Relaxed structures: P63/mmc K3P(10-10) on F-43m InP(110)

2 cells of K3P(10-10) on 5 of InP(110), with [1-210] along [001]; the film is strained by +4.4% and +4.3% in the plane and −2.6% along its normal. The learned potential PET-MAD placed the film on the substrate, for up to three pairs of terminations. DFT then relaxed up to 6 Å on each side of the interface, with the rest of the substrate held and the rest of the film rigid, and the same atoms of each slab alone.

The interface (55 In, 60 K and 75 P atoms), relaxed in r2SCAN+rVV10:
190
Lattice="0 5.886 0 -20.8102 0 0 0 0 60.48" pbc="T T F"
P -18.731 4.235 7.135
P -14.569 4.235 7.135
P -10.407 4.235 7.135
P -6.245 4.235 7.135
P -2.083 4.235 7.135
In -16.651 5.468 7.796
In -12.489 5.468 7.796
In -8.327 5.468 7.796
In -4.165 5.468 7.796
In -0.003 5.468 7.796
In -18.727 2.93 9.355
In -14.565 2.93 9.355
In -10.403 2.93 9.355
In -6.24 2.93 9.355
In -2.079 2.93 9.355
P -16.646 1.466 9.456
P -12.484 1.466 9.456
P -8.322 1.466 9.456
P -4.16 1.466 9.456
P 0.002 1.466 9.456
P -18.728 4.383 11.489
P -14.566 4.383 11.489
P -10.404 4.383 11.489
P -6.242 4.383 11.489
P -2.08 4.383 11.489
In -16.646 5.865 11.549
In -12.484 5.865 11.549
In -8.322 5.865 11.549
In -4.16 5.865 11.549
In 0.002 5.865 11.549
P -16.648 1.472 13.595
P -12.486 1.472 13.595
P -8.324 1.472 13.595
P -4.162 1.472 13.595
P 0 1.472 13.595
In -18.729 2.943 13.595
In -14.567 2.943 13.595
In -10.405 2.943 13.595
In -6.243 2.943 13.595
In -2.081 2.943 13.595
In -16.648 0 15.676
In -12.486 0 15.676
In -8.324 0 15.676
In -4.162 0 15.676
In 0 0 15.676
P -18.729 4.415 15.676
P -14.567 4.415 15.676
P -10.405 4.415 15.676
P -6.243 4.415 15.676
P -2.081 4.415 15.676
P -16.648 1.472 17.758
P -12.486 1.472 17.758
P -8.324 1.472 17.758
P -4.162 1.472 17.758
P 0 1.472 17.758
In -18.729 2.943 17.758
In -14.567 2.943 17.758
In -10.405 2.943 17.758
In -6.243 2.943 17.758
In -2.081 2.943 17.758
In -16.648 0 19.839
In -12.486 0 19.839
In -8.324 0 19.839
In -4.162 0 19.839
In 0 0 19.839
P -18.729 4.415 19.839
P -14.567 4.415 19.839
P -10.405 4.415 19.839
P -6.243 4.415 19.839
P -2.081 4.415 19.839
P -16.648 1.472 21.919
P -12.486 1.472 21.919
P -8.324 1.472 21.919
P -4.162 1.472 21.919
P 0 1.472 21.919
In -18.729 2.943 21.919
In -14.567 2.943 21.919
In -10.405 2.943 21.919
In -6.243 2.943 21.919
In -2.081 2.943 21.919
In -16.655 5.845 23.924
In -12.479 5.844 23.931
P -18.763 4.418 23.988
P -14.564 4.402 23.992
P -10.373 4.414 23.986
P -6.256 4.373 24.032
P -2.064 4.391 24.025
In -4.166 5.855 23.973
In -8.294 0.026 24.062
In -0.021 0.041 24.068
P -16.644 1.577 25.913
P -12.474 1.503 25.964
P -4.155 1.548 26.013
In -10.325 2.9 26.036
In -18.814 2.943 26.073
In -14.537 2.982 26.112
In -6.341 2.93 26.173
In -1.987 2.949 26.161
P -8.344 1.334 26.288
P -20.794 1.364 26.292
In -16.646 5.542 27.44
In -4.126 5.461 27.534
In -12.407 5.497 27.556
P -10.563 4.062 28.242
P -18.554 4.241 28.21
P -2.07 4.319 28.313
P -14.561 4.43 28.3
P -6.246 4.393 28.267
In -8.587 5.707 28.512
In -20.672 5.751 28.524
K -4.149 2.397 29.794
K -8.271 2.813 29.924
K -20.594 2.873 29.871
K -14.618 1.708 29.97
P -9.024 0.036 31.018
K -16.979 4.982 31.02
P -20.454 0.072 31.066
K -11.919 3.821 31.345
K -5.814 5.537 31.396
K -1.638 2.972 32.481
K -18.507 2.385 32.823
P -15.241 2.824 32.813
P -4.796 2.756 32.923
K -8.073 2.777 33.014
K -9.986 5.853 34.083
K -20.391 5.694 34.192
K -14.856 5.774 34.162
K -4.415 5.749 34.329
P -20.15 2.817 35.784
P -9.745 2.817 35.784
K -16.713 2.832 35.862
K -13.183 2.81 35.862
K -6.308 2.832 35.862
K -2.778 2.81 35.862
K -18.387 5.746 37.442
K -7.982 5.746 37.442
K -11.513 5.778 37.442
K -1.108 5.778 37.442
P -14.95 5.769 37.519
P -4.545 5.769 37.519
K -20.16 2.817 38.996
K -9.755 2.817 38.996
K -14.962 2.825 39.069
K -4.557 2.825 39.069
P -20.15 5.76 40.545
P -9.745 5.76 40.545
K -16.713 5.775 40.623
K -13.183 5.753 40.623
K -6.308 5.775 40.623
K -2.778 5.753 40.623
K -18.387 2.803 42.203
K -11.513 2.835 42.203
K -7.982 2.803 42.203
K -1.108 2.835 42.203
P -14.95 2.826 42.28
P -4.545 2.826 42.28
K -20.16 5.76 43.757
K -14.962 5.768 43.83
K -9.755 5.76 43.757
K -4.557 5.768 43.83
P -20.15 2.817 45.306
P -9.745 2.817 45.306
K -16.713 2.832 45.384
K -13.183 2.81 45.384
K -6.308 2.832 45.384
K -2.778 2.81 45.384
K -18.387 5.746 46.964
K -7.982 5.746 46.964
P -14.95 5.769 47.041
K -11.513 5.778 46.964
P -4.545 5.769 47.041
K -1.108 5.778 46.964
K -14.966 2.829 48.521
K -4.561 2.829 48.521
K -20.166 2.814 48.586
K -9.761 2.814 48.586
K -16.73 5.775 50.11
K -13.191 5.77 50.098
K -6.324 5.775 50.11
K -2.786 5.77 50.098
P -20.177 5.76 50.151
P -9.772 5.76 50.151
P -14.969 2.833 51.709
P -4.564 2.833 51.709
K -18.271 2.83 51.824
K -11.656 2.834 51.815
K -7.866 2.83 51.824
K -1.251 2.834 51.815
K -14.946 5.779 53.394
K -4.541 5.779 53.394

The strained slab of P63/mmc K3P(10-10) alone (60 K and 20 P atoms), relaxed in r2SCAN+rVV10:
80
Lattice="0 5.886 0 -20.8102 0 0 0 0 38.4" pbc="T T F"
K -20.051 2.097 7.23
K -9.679 3.536 7.229
K -13.041 0.53 8.676
K -6.349 0.538 8.694
K -16.759 5.086 8.712
K -2.629 5.063 8.66
P -9.706 0.536 8.849
P -20.105 5.087 8.855
K -1.098 2.516 10.517
P -14.908 2.798 10.487
P -4.513 2.808 10.487
K -11.497 3.072 10.52
K -7.914 3.074 10.54
K -18.32 2.54 10.555
K -9.719 0.017 12.013
K -20.132 5.58 12.014
K -14.907 5.742 11.995
K -4.514 5.74 11.991
P -20.102 2.798 13.561
K -16.664 2.813 13.639
K -13.135 2.791 13.64
P -9.697 2.798 13.561
K -6.259 2.813 13.639
K -2.73 2.791 13.64
K -18.339 5.727 15.219
K -7.934 5.727 15.219
K -11.464 5.759 15.22
K -1.059 5.759 15.22
P -14.901 5.75 15.297
P -4.496 5.75 15.297
K -20.111 2.798 16.773
K -14.914 2.806 16.846
K -9.706 2.798 16.773
K -4.508 2.806 16.846
P -20.102 5.741 18.322
P -9.697 5.741 18.322
K -13.135 5.734 18.401
K -2.73 5.734 18.401
K -16.664 5.756 18.4
K -6.259 5.756 18.4
K -18.339 2.784 19.98
K -11.464 2.816 19.981
K -7.934 2.784 19.98
K -1.059 2.816 19.981
P -14.901 2.807 20.058
P -4.496 2.807 20.058
K -20.111 5.741 21.534
K -9.706 5.741 21.534
K -14.914 5.749 21.607
K -4.508 5.749 21.607
P -20.102 2.798 23.083
P -9.697 2.798 23.083
K -16.664 2.813 23.161
K -13.135 2.791 23.162
K -6.259 2.813 23.161
K -2.73 2.791 23.162
K -18.339 5.727 24.741
K -7.934 5.727 24.741
K -11.464 5.759 24.742
K -1.059 5.759 24.742
P -14.901 5.75 24.819
P -4.496 5.75 24.819
K -14.917 2.81 26.299
K -4.512 2.81 26.299
K -20.118 2.795 26.363
K -9.713 2.795 26.363
P -20.128 5.741 27.928
P -9.723 5.741 27.928
K -16.681 5.756 27.887
K -13.143 5.751 27.875
K -6.276 5.756 27.887
K -2.738 5.751 27.875
P -14.921 2.814 29.486
P -4.516 2.814 29.486
K -18.223 2.811 29.601
K -11.608 2.815 29.593
K -7.818 2.811 29.601
K -1.203 2.815 29.593
K -14.897 5.76 31.171
K -4.492 5.76 31.171
